Relaxed structures: amorphous Si93Zr7 oxynitride with 65% N

A learned potential made each cell by melting and quenching, and DFT then relaxed it at 0 K.

A cell of the glass, with its volume free (N40O22Si38Zr3), relaxed in r2SCAN+rVV10:
103
Lattice="10.5739 0 0 0 10.5739 0 0 0 10.5739" pbc="T T T"
N 2.715 4.821 0.161
N 4.268 8.781 0.202
Si 5.792 8.086 0.367
N 7.185 9.21 0.459
Si 5.078 1.305 0.626
N 0.905 1.847 0.746
N 6.948 1.523 0.778
N 4.217 2.72 0.766
O 8.572 6.761 0.817
O 9.366 0.37 1.219
Si 7.8 10.497 1.349
Si 5.651 5.441 1.418
Si 0.252 6.554 1.574
Si 3.565 9.469 1.632
N 4.181 0.445 1.74
N 5.834 7.109 1.74
O 1.908 9.427 1.732
N 7.114 4.585 1.839
Si 10.233 1.651 1.88
Si 2.751 5.213 1.933
Si 7.409 2.897 2.013
O 9.003 2.724 2.072
Si 8.371 5.745 2.104
Zr 2.576 1.919 2.155
O 4.34 5.172 2.341
N 9.978 5.262 2.318
N 1.835 6.647 2.339
N 10.312 8.066 2.394
N 2.118 3.918 2.823
Si 1.406 8.279 2.867
N 7.819 9.866 2.923
N 3.822 8.729 3.147
Si 8.873 8.375 3.231
N 0.446 1.918 3.393
O 6.665 2.341 3.357
N 7.992 6.881 3.426
Zr 5.595 7.779 3.726
Zr 0.389 4.16 3.82
N 2.723 0.759 4.245
Si 3.082 9.662 4.435
N 1.416 8.882 4.527
Si 7.695 10.369 4.559
N 8.184 4.184 4.673
Si 1.268 1.421 4.82
Si 7.725 5.796 4.845
Si 7.088 2.893 4.901
N 9.02 9.066 4.854
O 6.322 9.505 4.876
N 6.025 6.155 4.975
N 7.719 1.266 5.514
N 0.797 5.468 5.6
N 4.107 8.904 5.637
Si 0.113 9.476 5.571
O 0.228 0.498 5.659
O 1.302 2.789 5.823
O 3.609 5.216 5.824
N 5.7 3.371 5.906
Si 5.226 5.093 6.008
N 8.676 6.499 6.117
Si 8.536 8.167 6.383
Si 2.23 5.676 6.569
Si 5.559 9.34 6.572
Si 10.047 5.632 6.706
O 5.705 0.351 6.913
O 7.05 8.553 6.92
O 2.479 7.191 7.044
Si 3.206 8.596 7.043
N 9.857 9.048 7.064
O 2.047 9.798 7.119
Si 7.141 1.033 7.174
Si 0.933 3.431 7.345
N 9.847 4.038 7.383
Si 5.602 3.406 7.679
N 5.788 5.154 7.659
N 1.893 4.768 8.003
O 10.465 6.581 7.975
N 4.554 8.925 8.037
N 6.854 2.4 8.211
N 8.001 0.234 8.468
O 1.17 2.327 8.497
Si 9.416 9.865 8.521
O 4.285 3.223 8.657
Si 1.58 10.031 8.695
Si 9.271 3.991 9.017
N 0.141 0.199 9.073
Si 6.457 5.65 9.139
O 1.466 8.481 9.122
O 7.999 4.977 9.234
Si 0.173 7.524 9.254
O 2.853 0.076 9.445
Si 4.283 9.853 9.418
Si 7.685 1.617 9.509
N 9.361 8.469 9.519
N 6.626 7.273 9.627
Si 0.235 1.785 9.743
N 9.152 2.406 9.676
Si 1.413 5.124 9.708
O 5.298 0.515 9.759
O 0.063 4.222 9.899
Si 4.097 3.911 10.166
N 5.421 5.003 10.348
Si 8.055 7.898 10.332
N 0.63 6.509 10.478

A cell of the glass, with its volume free (N40O22Si38Zr3), relaxed in r2SCAN+rVV10:
103
Lattice="10.7487 0 0 0 10.7487 0 0 0 10.7487" pbc="T T T"
Si 2.207 9.718 0.178
N 8.515 6.835 0.423
N 5.945 7.468 0.359
N 1.589 0.624 0.507
Si 6.965 1.149 0.577
N 6.33 10.25 0.623
Si 2.038 4.162 0.913
O 0.288 6.955 0.866
N 2.74 5.709 1.22
N 6.226 5.219 1.256
O 8.293 0.663 1.444
O 2.016 8.669 1.414
O 2.828 2.845 1.451
N 8.728 3.847 1.453
N 6.227 2.336 1.563
Si 1.681 7.077 1.679
Si 2.104 1.42 1.91
Si 5.773 6.725 1.908
Si 7.002 3.841 1.956
N 0.674 4.146 1.979
Si 7.52 10.035 1.97
Si 8.494 7.38 2.06
O 8.751 8.969 2.061
Si 9.854 4.68 2.435
O 4.45 7.137 2.781
Si 3.372 5.786 2.924
Zr 5.198 1.004 2.982
N 0.803 1.62 3.035
N 9.261 6.166 2.964
N 3.145 0.748 3.068
N 7.002 7.2 3.069
N 6.408 10.068 3.243
N 1.901 6.686 3.379
Si 0.764 3.237 3.495
N 4.181 4.539 3.552
N 7.025 4.369 3.655
O 10.165 4.057 3.997
Si 7.822 5.883 3.965
Si 1.994 1.281 4.285
Si 5.47 3.92 4.382
Zr 5.362 8.639 4.399
N 5.558 2.203 4.556
O 0.492 8.716 4.596
Si 1.8 7.723 4.766
N 1.801 2.976 4.857
N 3.281 8.517 4.963
O 9.75 0.045 5.18
O 8.782 2.441 5.259
N 4.739 10.541 5.347
N 1.779 0.14 5.497
N 8.37 5.992 5.572
Si 0.301 9.97 5.617
O 7.265 0.308 5.84
Si 5.801 1.019 5.799
Si 8.698 1.005 5.938
Si 3.242 9.973 5.853
O 5.402 4.395 5.977
Zr 9.381 4.112 6.081
N 6.188 7.783 6.091
O 2.829 5.189 6.261
O 1.45 7.19 6.312
Si 1.998 3.768 6.363
Si 7.682 7.113 6.629
Si 4.838 3.405 7.113
N 5.59 1.838 7.236
N 0.495 3.997 7.226
O 8.64 8.328 7.161
Si 2.521 6.431 7.281
N 0.178 9.666 7.31
N 3.166 2.987 7.354
O 9.039 1.293 7.508
O 8.073 3.955 7.478
N 3.025 9.909 7.575
Si 5.57 7.493 7.686
N 3.862 7.302 7.891
N 6.846 6.37 8.067
Si 9.666 8.96 8.247
Si 1.487 10.277 8.205
Si 6.988 4.695 8.414
N 5.518 3.869 8.627
O 1.789 5.852 8.648
Si 3.897 8.922 8.639
N 1.48 1.183 8.662
N 5.632 8.89 8.724
Si 2.832 2.245 8.834
Si 0.807 4.561 8.829
Si 5.736 2.131 8.895
Si 8.752 1.052 9.071
O 10.108 7.673 9.148
O 9.077 10.18 9.235
O 4.229 1.746 9.552
O 1.315 9.402 9.596
N 7.163 1.533 9.652
N 1.711 3.355 9.94
N 7.693 4.612 9.927
N 10.312 4.991 9.923
N 9.796 2.176 9.99
Si 0.736 1.727 10.11
N 3.779 9.369 10.315
Si 10.009 6.653 10.388
Si 9.11 3.824 10.495
Si 5.523 9.026 10.471
Si 7.06 6.041 10.732

A cell of the glass, with its volume free (N40O20Si37Zr3), relaxed in r2SCAN+rVV10:
100
Lattice="10.4314 0 0 0 10.4314 0 0 0 10.4314" pbc="T T T"
N 7.129 0.606 0.205
Si 1.86 4.881 0.215
O 1.446 1.603 0.281
Si 6.544 5.009 0.281
N 4.152 0.579 0.502
Si 7.532 2.228 0.543
N 9.258 2.549 0.521
O 3.733 7.32 0.504
Si 2.07 7.704 0.514
N 9.986 10.109 0.506
N 8.239 5.382 0.589
Si 8.366 9.744 0.644
Si 10.409 1.238 0.766
N 1.479 6.253 1.182
O 2.13 3.822 1.43
Si 4.928 6.652 1.63
N 5.971 8.036 1.551
O 2.1 8.913 1.611
N 5.591 4.934 1.743
O 7.36 2.9 2.066
Si 8.706 6.184 2.134
Si 4.125 0.888 2.214
N 8.193 9.453 2.3
O 0.041 1.27 2.422
N 9.928 7.414 2.445
O 2.747 1.638 2.666
O 5.193 2.047 2.694
N 9.752 4.907 2.662
Si 0.588 6.127 2.682
Si 5.942 3.544 2.754
Si 6.98 8.447 2.848
Si 2.365 3.201 2.919
Zr 10.292 9.464 2.851
N 3.877 7.002 2.997
Si 3.021 8.64 3.033
Zr 9.527 2.918 3.089
N 7.454 6.736 3.225
N 4.196 9.923 3.191
N 3.69 4.044 3.663
N 0.979 3.258 3.903
Si 3.267 5.715 3.973
N 1.693 8.882 4.045
N 1.551 5.942 4.067
N 6.508 3.64 4.375
N 6.537 9.216 4.363
N 9.427 10.337 4.738
Si 4.979 9.838 4.754
Si 7.539 6.668 4.901
Zr 4.694 2.951 5.239
Si 8.015 9.476 5.255
N 9.267 2.736 5.382
O 8.498 7.914 5.436
Si 0.601 3.331 5.537
N 5.171 0.932 5.584
Si 7.729 3.669 5.585
N 3.958 8.699 5.634
Si 2.186 8.841 5.645
N 3.415 5.897 5.678
Si 1.648 6.026 5.808
N 6.048 6.767 5.826
N 8.071 5.321 5.924
Si 9.237 0.987 6.05
O 1.7 2.281 6.149
Si 4.452 7.151 6.236
N 1.455 7.548 6.545
O 1.735 10.115 6.474
N 7.737 0.192 6.569
N 0.701 4.751 6.565
Si 6.332 1.108 6.892
N 6.947 2.769 6.882
O 4.134 3.29 7.092
Si 6.969 6.092 7.083
Si 1.466 1.057 7.21
O 10.254 1.16 7.344
O 4.358 7.069 7.865
O 7.581 7.301 7.941
O 6.297 4.983 8.01
Si 10.317 4.943 8.126
Si 0.859 7.806 8.133
Si 4.053 2.218 8.261
Si 7.218 3.669 8.333
O 10.052 8.937 8.267
N 5.436 1.143 8.389
N 2.639 1.192 8.405
N 10.099 6.586 8.443
N 8.859 4.082 8.527
Si 8.915 7.808 8.729
Si 3.824 6.703 9.33
N 2.138 7.83 9.267
O 5.559 9.101 9.5
O 3.07 5.27 9.598
N 0.545 4.389 9.694
O 3.769 2.819 9.769
Si 5.568 0.257 9.882
N 6.727 3.389 9.968
Si 2.88 1.45 10.093
N 5.653 6.376 10.085
N 8.051 8.338 10.12
Si 9.347 4.157 10.23
Si 6.393 7.941 10.304

A cell of the glass, with its volume free (N38O21Si37Zr2), relaxed in r2SCAN+rVV10:
98
Lattice="10.5789 0 0 0 10.5789 0 0 0 10.5789" pbc="T T T"
N 2.708 4.661 0.043
N 1.479 7.091 0.123
N 1.951 9.742 0.117
O 6.678 2.105 0.154
N 2.015 1.883 0.337
O 4.651 3.17 0.256
Si 1.444 3.54 0.289
N 6.759 5.245 0.342
Si 5.076 1.628 0.425
Si 2.769 8.276 0.487
Si 0.302 9.9 0.584
N 9.342 6.085 0.73
N 8.747 3.479 0.911
Si 7.008 3.588 0.906
Si 7.706 6.375 1.256
Si 0.133 6.989 1.275
N 7.372 8.015 1.413
N 10.168 8.602 1.419
N 8.264 0.144 1.846
O 0.277 0.464 1.768
N 0.662 3.309 1.815
O 4.979 1.087 1.935
Si 1.27 1.703 1.97
Si 8.595 9.057 2.04
N 3.084 7.955 2.191
N 6.199 3.408 2.374
Si 9.642 3.474 2.422
N 7.171 6.008 2.855
N 0.772 6.559 2.902
Si 6.905 7.701 3.121
Si 5.551 1.983 3.171
Si 4.24 7.423 3.33
Si 8.243 0.85 3.409
Si 6.209 4.767 3.368
Si 1.792 7.837 3.372
N 8.83 2.426 3.482
O 4.616 5.538 3.51
N 1.572 1.437 3.663
N 8.269 8.508 3.668
N 9.705 4.593 3.762
N 5.528 8.216 3.824
O 1.224 9.276 3.782
O 6.66 1.072 3.947
O 4.215 2.532 3.915
Si 0.622 5.292 4.138
N 2.192 4.26 4.348
Si 0.524 0.093 4.405
Si 2.663 2.524 4.507
N 9.324 0.059 4.552
N 3 7.143 4.636
Si 8.591 3.624 4.749
N 6.833 4.048 4.766
Si 3.481 5.294 4.786
Si 8.673 9.088 5.191
O 10.065 8.418 5.636
N 0.547 5.873 5.718
O 0.95 0.076 5.96
O 3.422 9.71 5.988
N 2.911 1.872 6.058
Si 6.19 4.583 6.231
N 4.463 4.966 6.152
Si 3.18 8.125 6.207
N 9.011 3.497 6.406
O 7.226 5.826 6.548
Si 0.258 7.342 6.522
N 7.549 8.485 6.479
Si 2.423 0.289 6.571
O 1.697 8.061 6.863
N 4.491 7.454 7.062
O 6.447 3.385 7.321
Si 8.123 7.036 7.346
Zr 10.486 4.696 7.351
Si 6.035 8.234 7.436
O 1.146 3.211 7.526
Si 2.501 2.395 7.616
Si 4.001 5.878 7.638
N 9.754 6.793 7.721
Si 8.006 3.188 7.792
N 2.406 5.798 8.149
O 5.424 9.58 8.093
N 2.284 0.764 8.226
O 3.627 3.086 8.504
O 8.298 1.842 8.613
N 6.932 7.208 8.614
N 8.231 4.592 8.897
N 5.027 5.251 8.9
Si 6.669 5.628 9.245
Si 4.012 4.105 9.7
Si 1.759 5.742 9.677
Si 5.169 9.664 9.695
N 0.366 4.507 9.797
Si 2.586 0.574 9.901
O 9.956 10.406 9.95
N 4.308 0.51 10.039
O 6.667 9.965 10.215
Zr 8.172 0.632 10.263
Si 9.302 4.67 10.31
O 4.226 8.399 10.271

A cell of the glass, with its volume free (N38O21Si36Zr3), relaxed in r2SCAN+rVV10:
98
Lattice="10.4075 0 0 0 10.4075 0 0 0 10.4075" pbc="T T T"
N 8.675 2.43 0.025
O 8.986 4.915 0.038
N 4.331 10.255 0.235
Si 4.539 5.856 0.314
N 8.984 10.039 0.321
Si 9.791 3.597 0.51
Si 7.466 9.217 0.658
N 3.528 2.551 0.963
N 10.4 6.843 1.177
Zr 2.251 7.036 1.401
O 6.658 10.399 1.429
Si 10.107 10.118 1.538
O 0.703 0.939 1.727
N 7.792 8.025 1.849
O 4.316 6.186 1.882
Si 5.077 10.249 1.864
O 10.257 3.72 2.029
Si 9.339 7.461 2.365
Si 3.792 2.545 2.603
N 10.268 8.964 2.712
O 2.312 5.42 2.842
N 4.57 1.066 2.902
N 5.264 8.91 3.013
N 2.694 8.351 3.077
Si 1.041 1.512 3.295
Si 6.732 8.026 3.258
N 2.222 2.741 3.407
O 4.83 3.529 3.497
O 8.135 4.119 3.493
Si 9.696 3.691 3.558
N 6.398 6.396 3.622
Zr 4.449 5.627 3.833
N 9.04 6.605 3.836
Si 1.234 8.896 3.775
N 10.009 2.058 3.953
Si 1.937 4.368 4.051
N 1.537 0.144 4.219
Si 7.685 5.54 4.19
Si 4.04 8.642 4.233
O 7.591 1.31 4.39
O 7.548 8.861 4.426
N 0.334 4.712 4.492
Zr 5.69 1.456 4.615
O 0.859 7.675 4.814
Si 10.313 6.335 4.93
N 3.056 4.868 5.212
Si 9.029 1.585 5.275
N 4.418 7.398 5.331
N 3.91 10.033 5.407
Si 2.533 0.631 5.52
O 7.332 5.021 5.719
Si 7.835 9.484 5.888
N 9.317 0.024 6.04
O 3.311 2.065 5.98
N 8.999 2.859 6.326
N 6.36 10.37 6.293
O 6.302 2.57 6.364
O 9.789 6.328 6.465
Si 7.631 3.684 6.633
Si 3.044 4.964 6.874
N 1.601 0.739 6.952
Si 4.741 10.035 6.979
Si 4.395 7.299 7.06
N 7.997 8.347 7.102
Si 0.173 10.242 7.312
N 1.781 3.86 7.386
Si 6.411 1.256 7.455
Si 2.447 2.209 7.46
O 4.493 4.503 7.521
N 2.854 6.57 7.541
Si 9.446 7.533 7.533
N 0.458 8.535 7.649
N 5.867 6.669 7.809
N 4.292 8.774 7.972
N 4.899 0.898 8.108
N 7.168 4.012 8.252
Si 5.794 5.06 8.448
Si 1.609 7.417 8.463
Si 7.131 7.676 8.458
N 7.593 1.292 8.588
Si 0.853 4.458 8.61
O 10.219 0.647 8.691
N 0.545 6.054 8.886
N 3.084 2.348 9.023
N 8.655 7.104 9.035
Si 7.214 2.792 9.501
Si 8.914 0.962 9.558
N 6.53 8.736 9.689
Si 4.78 8.876 9.667
Si 4.381 1.493 9.836
N 0.853 3.536 10.017
O 1.874 7.988 9.957
O 5.796 2.326 10.141
N 5.788 5.084 10.103
Si 9.699 6.325 10.115
Si 2.606 3.422 10.309
O 2.995 5.108 10.396
O 4.223 7.473 10.356

A cell of the glass, with its volume free (N40O22Si38Zr3), relaxed in r2SCAN+rVV10:
103
Lattice="10.4892 0 0 0 10.4892 0 0 0 10.4892" pbc="T T T"
Si 9.861 10.086 0.056
N 4.721 7.383 0.206
N 2.681 1.712 0.306
N 5.752 2.596 0.324
N 10.332 5.72 0.369
N 8.227 9.758 0.42
O 2.239 4.435 0.485
Si 4.429 9.013 0.474
N 2.234 6.974 0.56
Si 9.65 4.186 0.842
Si 7.294 5.804 0.787
Si 1.591 8.469 0.784
O 8.534 1.918 1.088
N 8.192 7.205 1.289
Si 2.107 3.043 1.429
N 2.909 9.503 1.361
N 5.82 9.465 1.366
N 10.484 0.25 1.608
N 0.31 3.133 1.564
N 8.232 4.631 1.578
Zr 3.782 5.978 1.633
Si 7.423 8.728 1.601
Si 2.944 0.711 1.662
O 5.935 5.567 1.712
Si 9.817 6.731 1.711
Si 5.305 2.784 1.943
N 0.297 8.186 1.977
Si 9.834 1.797 2.07
O 4.571 1.137 2.2
N 3.885 3.756 2.214
N 2.09 1.695 2.734
Si 5.619 10.442 2.746
Si 0.155 9.605 2.823
O 7.091 0.52 2.906
O 10.207 5.843 3.034
O 4.31 7.289 2.985
N 6.512 2.906 3.132
N 7.079 8.309 3.371
Zr 7.167 4.979 3.452
N 2.376 5.374 3.59
N 9.286 1.66 3.713
Si 5.387 8.091 3.832
Si 7.547 1.792 3.916
Si 3.714 4.384 3.908
N 4.815 9.696 3.992
Si 0.873 5.793 4.224
Si 2.359 1.918 4.376
N 5.24 4.845 4.518
N 0.374 9.935 4.45
O 3.327 3.105 4.777
O 0.748 7.301 4.85
Si 10.218 1.043 5.043
N 8.278 6.384 4.994
O 3.002 0.682 5.083
Si 7.498 7.863 5.059
N 7.773 3.812 5.215
O 7.306 0.967 5.321
N 0.976 2.159 5.303
N 5.769 7.583 5.387
Si 3.893 9.922 5.378
N 0.142 4.8 5.526
Si 1.15 8.683 5.5
O 2.778 8.733 5.49
Si 6.083 3.967 5.753
Si 8.89 5.047 5.796
O 7.991 9.07 6.082
O 5.517 2.517 6.258
Si 1.012 3.523 6.3
Si 7.931 0.171 6.603
N 9.597 0.734 6.636
Si 5.164 6.622 6.621
O 3.582 6.118 6.732
N 4.648 10.218 6.88
O 2.44 3.886 7.006
N 6.132 5.248 6.951
O 0.582 8.865 7.026
Si 5.436 1.271 7.342
N 8.761 5.036 7.586
N 0.211 2.932 7.743
Si 3.024 5.11 7.893
N 6.996 0.704 7.973
Si 0.114 1.22 7.99
N 5.262 7.607 8.059
Si 4.338 9.061 8.14
Si 7.157 4.945 8.245
O 2.788 8.464 8.22
N 1.708 0.539 8.302
Si 9.725 4.024 8.432
Si 1.42 9.297 8.368
N 4.355 2.033 8.505
O 6.696 3.408 8.651
O 1.634 5.595 8.701
N 4.321 4.906 9.112
O 9.682 0.788 9.345
Si 3.184 1.031 9.281
Si 5.158 3.314 9.362
Si 5.24 6.516 9.391
N 6.847 5.882 9.627
N 4.235 10.05 9.571
O 9.216 3.582 9.839
N 0.641 9.055 9.918
Zr 7.34 1.155 10.161
Si 1.443 5.719 10.332
